Relaxed crystal structures

FeCo4Al3 (P4/mmm), relaxed in r2SCAN:
{"group": "P4/mmm", "cell": {"a": 2.825, "c": 11.387}, "sites": [["Fe", "1a", 0, 0, 0], ["Co", "2h", 0.5, 0.5, 0.121], ["Co", "2h", 0.5, 0.5, 0.3755], ["Al", "1b", 0, 0, 0.5], ["Al", "2g", 0, 0, 0.2495]]}

Mn3AlC (Pm-3m), relaxed in PBEsol:
{"group": "Pm-3m", "cell": {"a": 3.758}, "sites": [["Mn", "3c", 0, 0.5, 0.5], ["Al", "1a", 0, 0, 0], ["C", "1b", 0.5, 0.5, 0.5]]}

Mn2Fe3Al4 (I4/mmm), no spin, relaxed in r2SCAN:
{"group": "I4/mmm", "cell": {"a": 2.831, "c": 25.674}, "sites": [["Fe", "2a", 0, 0, 0], ["Fe", "4e", 0, 0, 0.1115], ["Mn", "4e", 0, 0, 0.2271], ["Al", "4e", 0, 0, 0.3359], ["Al", "4e", 0, 0, 0.4445]]}

Mn2Fe3Al4 (P-3m1), relaxed in PBEsol:
{"group": "P-3m1", "cell": {"a": 4.075, "c": 7.42}, "sites": [["Mn", "2d", "1/3", "2/3", 0.2378], ["Fe", "1a", 0, 0, 0], ["Fe", "2d", "1/3", "2/3", 0.5524], ["Al", "2c", 0, 0, 0.3258], ["Al", "2d", "1/3", "2/3", 0.8968]]}
